Relaxed structures from a DFT study of CH2F2 adsorbed on Ru(0001), with a quarter layer of O in hcp hollows (2×2)

They can include metastable forms and reference structures, such as a clean host or a free molecule. Learned potentials proposed many of the starting structures, and made any amorphous part.

A slab (CF2H2O4Ru64), relaxed in r2SCAN+rVV10 with the first 32 atoms held:
73
Lattice="10.788 0 0 -5.394 9.3427 0 0 0 24" pbc="T T F"
Ru 0 1.557 5
Ru 2.697 1.557 5
Ru 5.394 1.557 5
Ru 8.091 1.557 5
Ru -1.349 3.893 5
Ru 1.349 3.893 5
Ru 4.045 3.893 5
Ru 6.743 3.893 5
Ru -2.697 6.229 5
Ru 0 6.229 5
Ru 2.697 6.229 5
Ru 5.394 6.229 5
Ru -4.045 8.564 5
Ru -1.349 8.564 5
Ru 1.349 8.564 5
Ru 4.045 8.564 5
Ru 1.349 0.779 7.126
Ru 4.045 0.779 7.126
Ru 6.743 0.779 7.126
Ru 9.44 0.779 7.126
Ru 0 3.114 7.126
Ru 2.697 3.114 7.126
Ru 5.394 3.114 7.126
Ru 8.091 3.114 7.126
Ru -1.349 5.45 7.126
Ru 1.349 5.45 7.126
Ru 4.045 5.45 7.126
Ru 6.743 5.45 7.126
Ru -2.697 7.786 7.126
Ru 0 7.786 7.126
Ru 2.697 7.786 7.126
Ru 5.394 7.786 7.126
Ru 0.006 1.554 9.214
Ru 5.402 1.554 9.214
Ru -2.69 6.224 9.214
Ru 2.704 6.225 9.215
Ru 2.702 1.529 9.274
Ru 8.096 1.527 9.273
Ru -1.32 3.904 9.273
Ru 1.324 3.907 9.272
Ru 4.073 3.902 9.275
Ru 6.716 3.908 9.27
Ru 0.005 6.198 9.273
Ru 5.399 6.199 9.273
Ru -4.017 8.574 9.272
Ru -1.375 8.579 9.268
Ru 1.378 8.575 9.273
Ru 4.02 8.58 9.27
Ru 2.696 3.115 11.29
Ru 8.09 3.113 11.266
Ru -0.001 7.788 11.266
Ru 5.393 7.788 11.266
Ru 1.429 0.722 11.354
Ru 3.975 0.727 11.353
Ru 6.826 0.731 11.367
Ru 9.365 0.736 11.366
Ru -0.008 3.202 11.357
Ru 5.403 3.202 11.357
Ru -1.264 5.402 11.363
Ru 1.268 5.414 11.356
Ru 4.136 5.408 11.358
Ru 6.668 5.407 11.363
Ru -2.697 7.873 11.363
Ru 2.697 7.875 11.364
O 0.017 1.557 12.502
O 5.391 1.557 12.501
O -2.69 6.226 12.494
O 2.704 6.219 12.486
F 2.691 3.262 13.666
H 1.806 1.595 14.37
H 3.648 1.632 14.363
C 2.717 2.168 14.549
F 2.71 2.685 15.787

A slab (CF2H2O4Ru64), relaxed in r2SCAN+rVV10 with the first 32 atoms held:
73
Lattice="10.788 0 0 -5.394 9.3427 0 0 0 24" pbc="T T F"
Ru 0 1.557 5
Ru 2.697 1.557 5
Ru 5.394 1.557 5
Ru 8.091 1.557 5
Ru -1.349 3.893 5
Ru 1.349 3.893 5
Ru 4.045 3.893 5
Ru 6.743 3.893 5
Ru -2.697 6.229 5
Ru 0 6.229 5
Ru 2.697 6.229 5
Ru 5.394 6.229 5
Ru -4.045 8.564 5
Ru -1.349 8.564 5
Ru 1.349 8.564 5
Ru 4.045 8.564 5
Ru 1.349 0.779 7.126
Ru 4.045 0.779 7.126
Ru 6.743 0.779 7.126
Ru 9.44 0.779 7.126
Ru 0 3.114 7.126
Ru 2.697 3.114 7.126
Ru 5.394 3.114 7.126
Ru 8.091 3.114 7.126
Ru -1.349 5.45 7.126
Ru 1.349 5.45 7.126
Ru 4.045 5.45 7.126
Ru 6.743 5.45 7.126
Ru -2.697 7.786 7.126
Ru 0 7.786 7.126
Ru 2.697 7.786 7.126
Ru 5.394 7.786 7.126
Ru 0.007 1.554 9.216
Ru 5.401 1.553 9.214
Ru -2.69 6.225 9.214
Ru 2.704 6.225 9.215
Ru 2.702 1.529 9.273
Ru 8.096 1.527 9.273
Ru -1.32 3.904 9.273
Ru 1.324 3.907 9.273
Ru 4.072 3.903 9.276
Ru 6.716 3.908 9.27
Ru 0.004 6.198 9.271
Ru 5.399 6.198 9.271
Ru -4.017 8.575 9.273
Ru -1.375 8.579 9.269
Ru 1.377 8.575 9.272
Ru 4.02 8.58 9.268
Ru 2.697 3.115 11.289
Ru 8.09 3.114 11.267
Ru 0.001 7.786 11.265
Ru 5.391 7.785 11.265
Ru 1.43 0.721 11.357
Ru 3.974 0.727 11.355
Ru 6.827 0.731 11.365
Ru 9.364 0.735 11.364
Ru -0.008 3.204 11.359
Ru 5.402 3.204 11.358
Ru -1.264 5.402 11.363
Ru 1.27 5.415 11.355
Ru 4.134 5.41 11.357
Ru 6.667 5.408 11.363
Ru -2.697 7.872 11.362
Ru 2.697 7.874 11.364
O 0.015 1.557 12.489
O 5.394 1.559 12.491
O -2.69 6.224 12.496
O 2.704 6.222 12.506
F 2.742 2.912 13.701
H 2.979 4.812 14.331
C 2.462 3.905 14.642
F 1.13 4.112 14.621
H 2.759 3.502 15.61

A slab (CF2H2O4Ru64), relaxed in r2SCAN+rVV10 with the first 32 atoms held:
73
Lattice="10.788 0 0 -5.394 9.3427 0 0 0 24" pbc="T T F"
Ru 0 1.557 5
Ru 2.697 1.557 5
Ru 5.394 1.557 5
Ru 8.091 1.557 5
Ru -1.349 3.893 5
Ru 1.349 3.893 5
Ru 4.045 3.893 5
Ru 6.743 3.893 5
Ru -2.697 6.229 5
Ru 0 6.229 5
Ru 2.697 6.229 5
Ru 5.394 6.229 5
Ru -4.045 8.564 5
Ru -1.349 8.564 5
Ru 1.349 8.564 5
Ru 4.045 8.564 5
Ru 1.349 0.779 7.126
Ru 4.045 0.779 7.126
Ru 6.743 0.779 7.126
Ru 9.44 0.779 7.126
Ru 0 3.114 7.126
Ru 2.697 3.114 7.126
Ru 5.394 3.114 7.126
Ru 8.091 3.114 7.126
Ru -1.349 5.45 7.126
Ru 1.349 5.45 7.126
Ru 4.045 5.45 7.126
Ru 6.743 5.45 7.126
Ru -2.697 7.786 7.126
Ru 0 7.786 7.126
Ru 2.697 7.786 7.126
Ru 5.394 7.786 7.126
Ru 0.007 1.554 9.214
Ru 5.401 1.553 9.214
Ru -2.69 6.224 9.214
Ru 2.704 6.224 9.215
Ru 2.703 1.527 9.272
Ru 8.096 1.527 9.272
Ru -1.32 3.904 9.272
Ru 1.322 3.908 9.269
Ru 4.074 3.903 9.273
Ru 6.716 3.908 9.27
Ru 0.005 6.199 9.273
Ru 5.399 6.2 9.273
Ru -4.019 8.574 9.275
Ru -1.375 8.579 9.27
Ru 1.378 8.575 9.274
Ru 4.021 8.579 9.273
Ru 2.695 3.114 11.265
Ru 8.092 3.115 11.266
Ru -0.001 7.786 11.267
Ru 5.393 7.787 11.29
Ru 1.436 0.739 11.355
Ru 3.97 0.736 11.363
Ru 6.827 0.731 11.364
Ru 9.361 0.744 11.355
Ru 0 3.201 11.365
Ru 5.394 3.201 11.362
Ru -1.264 5.402 11.365
Ru 1.272 5.406 11.364
Ru 4.126 5.393 11.357
Ru 6.671 5.398 11.355
Ru -2.688 7.875 11.356
Ru 2.69 7.875 11.358
O 0.007 1.548 12.505
O 5.401 1.553 12.495
O -2.698 6.231 12.49
O 2.71 6.229 12.487
F 5.375 7.599 13.665
H -4.156 9.032 14.318
H 4.837 9.334 14.538
C 5.658 8.619 14.586
F 5.708 8.035 15.792

A slab (CF2H2O4Ru64), relaxed in r2SCAN+rVV10 with the first 32 atoms held:
73
Lattice="10.788 0 0 -5.394 9.3427 0 0 0 24" pbc="T T F"
Ru 0 1.557 5
Ru 2.697 1.557 5
Ru 5.394 1.557 5
Ru 8.091 1.557 5
Ru -1.349 3.893 5
Ru 1.349 3.893 5
Ru 4.045 3.893 5
Ru 6.743 3.893 5
Ru -2.697 6.229 5
Ru 0 6.229 5
Ru 2.697 6.229 5
Ru 5.394 6.229 5
Ru -4.045 8.564 5
Ru -1.349 8.564 5
Ru 1.349 8.564 5
Ru 4.045 8.564 5
Ru 1.349 0.779 7.126
Ru 4.045 0.779 7.126
Ru 6.743 0.779 7.126
Ru 9.44 0.779 7.126
Ru 0 3.114 7.126
Ru 2.697 3.114 7.126
Ru 5.394 3.114 7.126
Ru 8.091 3.114 7.126
Ru -1.349 5.45 7.126
Ru 1.349 5.45 7.126
Ru 4.045 5.45 7.126
Ru 6.743 5.45 7.126
Ru -2.697 7.786 7.126
Ru 0 7.786 7.126
Ru 2.697 7.786 7.126
Ru 5.394 7.786 7.126
Ru 0.008 1.553 9.215
Ru 5.4 1.554 9.217
Ru -2.691 6.225 9.215
Ru 2.705 6.224 9.215
Ru 2.703 1.525 9.271
Ru 8.097 1.527 9.273
Ru -1.32 3.904 9.273
Ru 1.319 3.91 9.268
Ru 4.076 3.904 9.271
Ru 6.716 3.908 9.27
Ru 0.005 6.199 9.273
Ru 5.399 6.199 9.273
Ru -4.017 8.575 9.273
Ru -1.375 8.58 9.27
Ru 1.377 8.575 9.273
Ru 4.019 8.579 9.27
Ru 2.694 3.116 11.268
Ru 8.09 3.115 11.266
Ru -0.001 7.786 11.266
Ru 5.393 7.787 11.266
Ru 1.432 0.728 11.362
Ru 3.97 0.732 11.362
Ru 6.829 0.729 11.363
Ru 9.365 0.736 11.364
Ru -0.004 3.202 11.36
Ru 5.397 3.204 11.362
Ru -1.264 5.402 11.364
Ru 1.271 5.41 11.36
Ru 4.131 5.404 11.362
Ru 6.666 5.407 11.363
Ru -2.698 7.874 11.363
Ru 2.697 7.872 11.364
O 0.011 1.558 12.497
O 5.402 1.552 12.485
O -2.69 6.225 12.493
O 2.702 6.219 12.497
H 2.538 3.213 13.471
C 2.925 2.984 14.493
F 3.036 1.644 14.626
F 4.147 3.542 14.63
H 2.252 3.376 15.26

A slab (CF2H2O4Ru64), relaxed in rev-vdW-DF2 with the first 32 atoms held:
73
Lattice="10.8452 0 0 -5.4226 9.3922 0 0 0 24.1272" pbc="T T F"
Ru 0 1.565 5.027
Ru 2.711 1.565 5.027
Ru 5.423 1.565 5.027
Ru 8.134 1.565 5.027
Ru -1.356 3.914 5.027
Ru 1.356 3.914 5.027
Ru 4.066 3.914 5.027
Ru 6.779 3.914 5.027
Ru -2.711 6.262 5.027
Ru 0 6.262 5.027
Ru 2.711 6.262 5.027
Ru 5.423 6.262 5.027
Ru -4.066 8.609 5.027
Ru -1.356 8.609 5.027
Ru 1.356 8.609 5.027
Ru 4.066 8.609 5.027
Ru 1.356 0.783 7.164
Ru 4.066 0.783 7.164
Ru 6.779 0.783 7.164
Ru 9.49 0.783 7.164
Ru 0 3.131 7.164
Ru 2.711 3.131 7.164
Ru 5.423 3.131 7.164
Ru 8.134 3.131 7.164
Ru -1.356 5.479 7.164
Ru 1.356 5.479 7.164
Ru 4.066 5.479 7.164
Ru 6.779 5.479 7.164
Ru -2.711 7.827 7.164
Ru 0 7.827 7.164
Ru 2.711 7.827 7.164
Ru 5.423 7.827 7.164
Ru 2.716 1.54 9.322
Ru 8.138 1.538 9.319
Ru 0.006 1.562 9.265
Ru 5.43 1.562 9.265
Ru -1.329 3.924 9.32
Ru 1.333 3.927 9.32
Ru 4.092 3.923 9.322
Ru 6.753 3.928 9.316
Ru 0.004 6.233 9.319
Ru 5.426 6.234 9.32
Ru -2.705 6.258 9.265
Ru 2.718 6.258 9.266
Ru -4.041 8.619 9.318
Ru -1.38 8.624 9.314
Ru 1.382 8.62 9.319
Ru 4.043 8.624 9.316
Ru 8.133 3.13 11.328
Ru -0.001 7.829 11.327
Ru 5.422 7.829 11.328
Ru 1.434 0.728 11.414
Ru 3.997 0.733 11.412
Ru 6.86 0.736 11.426
Ru 9.416 0.742 11.425
Ru 2.71 3.131 11.351
Ru -0.009 3.216 11.417
Ru 5.43 3.216 11.417
Ru -1.273 5.432 11.423
Ru 1.276 5.444 11.416
Ru 4.156 5.438 11.418
Ru 6.705 5.437 11.422
Ru -2.712 7.912 11.422
Ru 2.71 7.915 11.423
O 0.017 1.565 12.568
O 5.418 1.565 12.567
O -2.705 6.259 12.561
O 2.718 6.253 12.552
F 2.704 3.29 13.809
H 1.798 1.622 14.525
H 3.654 1.643 14.515
C 2.721 2.193 14.7
F 2.722 2.712 15.951

A slab (CF2H2O4Ru64), relaxed in vdW-DF2 with the first 32 atoms held:
73
Lattice="11.1785 0 0 -5.5893 9.6809 0 0 0 24.8688" pbc="T T F"
Ru 0 1.613 5.181
Ru 2.795 1.613 5.181
Ru 5.589 1.613 5.181
Ru 8.384 1.613 5.181
Ru -1.398 4.034 5.181
Ru 1.398 4.034 5.181
Ru 4.191 4.034 5.181
Ru 6.987 4.034 5.181
Ru -2.795 6.455 5.181
Ru 0 6.455 5.181
Ru 2.795 6.455 5.181
Ru 5.589 6.455 5.181
Ru -4.191 8.874 5.181
Ru -1.398 8.874 5.181
Ru 1.398 8.874 5.181
Ru 4.191 8.874 5.181
Ru 1.398 0.807 7.384
Ru 4.191 0.807 7.384
Ru 6.987 0.807 7.384
Ru 9.782 0.807 7.384
Ru 0 3.227 7.384
Ru 2.795 3.227 7.384
Ru 5.589 3.227 7.384
Ru 8.384 3.227 7.384
Ru -1.398 5.647 7.384
Ru 1.398 5.647 7.384
Ru 4.191 5.647 7.384
Ru 6.987 5.647 7.384
Ru -2.795 8.068 7.384
Ru 0 8.068 7.384
Ru 2.795 8.068 7.384
Ru 5.589 8.068 7.384
Ru 0.005 1.611 9.542
Ru 5.596 1.611 9.542
Ru -2.789 6.45 9.542
Ru 2.8 6.451 9.543
Ru 2.799 1.582 9.611
Ru 8.388 1.58 9.61
Ru -1.365 4.047 9.61
Ru 4.222 4.046 9.613
Ru 1.369 4.05 9.609
Ru 6.956 4.051 9.605
Ru 0.004 6.42 9.61
Ru 5.593 6.42 9.61
Ru -4.161 8.887 9.607
Ru -1.427 8.891 9.602
Ru 1.429 8.889 9.61
Ru 4.162 8.892 9.605
Ru 2.793 3.228 11.687
Ru 8.382 3.227 11.669
Ru -0.001 8.07 11.667
Ru 5.588 8.07 11.667
Ru 1.491 0.743 11.769
Ru 4.108 0.749 11.766
Ru 7.082 0.753 11.784
Ru 9.694 0.759 11.782
Ru -0.008 3.329 11.774
Ru 5.596 3.329 11.773
Ru -1.302 5.592 11.779
Ru 1.304 5.604 11.772
Ru 4.295 5.598 11.774
Ru 6.899 5.598 11.778
Ru -2.796 8.168 11.777
Ru 2.793 8.173 11.779
O 0.021 1.611 12.91
O 5.581 1.612 12.913
O 2.802 6.447 12.892
O -2.788 6.451 12.904
F 2.785 3.377 14.284
H 1.981 1.669 15.044
H 3.821 1.781 15.003
C 2.872 2.277 15.194
F 2.866 2.808 16.462
